Relaxed structures: P4/mmm MnAl(001) on Fm-3m TiC(100)

5 cells of MnAl(001) on 4 of TiC(100), with [2-10] along [011]; the film is strained by −1.9% and −1.9% in the plane and +2.1% along its normal. The learned potential PET-MAD placed the film on the substrate, for up to three pairs of terminations. DFT then relaxed up to 6 Å on each side of the interface, with the rest of the substrate held and the rest of the film rigid, and the same atoms of each slab alone.

The interface (20 Al, 24 C, 20 Mn and 24 Ti atoms), relaxed in r2SCAN+rVV10:
88
Lattice="6.1178 0 0 0 6.1178 0 0 0 38.4" pbc="T T F"
C 3.058 0 6.527
C 6.117 0 6.527
C 3.058 3.059 6.527
C 6.117 3.059 6.527
Ti 1.528 1.53 6.627
Ti 4.587 1.53 6.627
Ti 1.528 4.589 6.627
Ti 4.587 4.589 6.627
Ti 3.058 0.002 8.716
Ti 6.117 0.002 8.716
C 1.528 1.529 8.7
C 4.587 1.529 8.7
Ti 3.058 3.061 8.716
Ti 6.117 3.061 8.716
C 1.528 4.588 8.7
C 4.587 4.588 8.7
Ti 1.528 1.532 10.861
Ti 4.587 1.532 10.861
C 0 3.058 10.853
C 3.059 3.058 10.853
Ti 1.528 4.591 10.861
Ti 4.587 4.591 10.861
C 0 6.117 10.853
C 3.059 6.117 10.853
Ti 0.005 0.008 13.002
Ti 3.05 0.007 13.001
C 1.529 1.531 13.027
C 4.587 1.53 13.036
Ti 0.007 3.053 13.002
Ti 3.052 3.052 13.002
C 1.528 4.589 13.036
C 4.587 4.589 13.037
Ti 1.528 1.53 15.148
Ti 4.587 1.53 15.149
Ti 1.528 4.589 15.149
Ti 4.587 4.589 15.066
C 3.06 3.079 15.206
C 6.097 3.062 15.206
C 3.077 6.116 15.206
C 6.114 6.099 15.206
Ti 3.068 0.076 17.264
C 1.528 1.531 17.331
Ti 6.106 2.983 17.265
Ti 2.982 3.07 17.264
Ti 0.074 6.108 17.264
C 4.587 1.53 17.578
C 1.527 4.589 17.578
C 4.587 4.59 18.169
Mn 4.973 0.302 19.447
Mn 1.532 1.527 19.382
Mn 4.195 2.757 19.447
Mn 0.298 4.204 19.448
Mn 2.756 4.98 19.45
Al 3.338 0.911 21.26
Al 5.835 2.152 21.255
Al 2.148 3.342 21.258
Al 4.586 4.59 21.318
Al 0.906 5.839 21.26
Mn 5.197 0.315 23.109
Mn 1.525 1.532 23.092
Mn 3.976 2.747 23.108
Mn 0.307 3.979 23.107
Mn 2.747 5.199 23.109
Al 3.362 0.919 24.936
Al 5.809 2.143 24.936
Al 2.138 3.366 24.936
Al 4.585 4.59 24.936
Al 0.915 5.813 24.936
Mn 5.197 0.307 26.733
Mn 1.527 1.531 26.733
Mn 3.974 2.755 26.733
Mn 0.303 3.978 26.733
Mn 2.75 5.202 26.733
Al 3.362 0.919 28.531
Al 5.809 2.143 28.531
Al 2.138 3.366 28.531
Al 4.585 4.59 28.531
Al 0.915 5.813 28.531
Mn 5.197 0.307 30.329
Mn 1.527 1.531 30.329
Mn 3.974 2.755 30.329
Mn 0.303 3.978 30.329
Mn 2.75 5.202 30.329
Al 3.362 0.919 32.127
Al 5.809 2.143 32.127
Al 2.138 3.366 32.127
Al 4.585 4.59 32.127
Al 0.915 5.813 32.127

The strained slab of P4/mmm MnAl(001) alone (20 Al and 20 Mn atoms), relaxed in r2SCAN+rVV10:
40
Lattice="6.1178 0 0 0 6.1178 0 0 0 25.6" pbc="T T F"
Mn 5.207 0.306 6.507
Mn 1.536 1.53 6.507
Mn 3.983 2.753 6.507
Mn 0.313 3.977 6.507
Mn 2.76 5.2 6.507
Al 3.371 0.918 8.305
Al 5.819 2.141 8.305
Al 2.148 3.365 8.305
Al 4.595 4.588 8.305
Al 0.924 5.812 8.305
Mn 5.207 0.306 10.103
Mn 1.536 1.53 10.103
Mn 3.983 2.753 10.103
Mn 0.313 3.977 10.103
Mn 2.76 5.2 10.103
Al 3.371 0.918 11.901
Al 5.819 2.141 11.901
Al 2.148 3.365 11.901
Al 4.595 4.588 11.901
Al 0.924 5.812 11.901
Mn 5.207 0.306 13.699
Mn 1.536 1.53 13.699
Mn 3.983 2.753 13.699
Mn 0.313 3.977 13.699
Mn 2.76 5.2 13.699
Al 3.371 0.918 15.497
Al 5.819 2.141 15.497
Al 2.148 3.365 15.497
Al 4.595 4.588 15.497
Al 0.924 5.812 15.497
Mn 5.207 0.306 17.295
Mn 1.536 1.53 17.295
Mn 3.983 2.753 17.295
Mn 0.313 3.977 17.295
Mn 2.76 5.2 17.295
Al 3.371 0.918 19.093
Al 5.819 2.141 19.093
Al 2.148 3.365 19.093
Al 4.595 4.588 19.093
Al 0.924 5.812 19.093
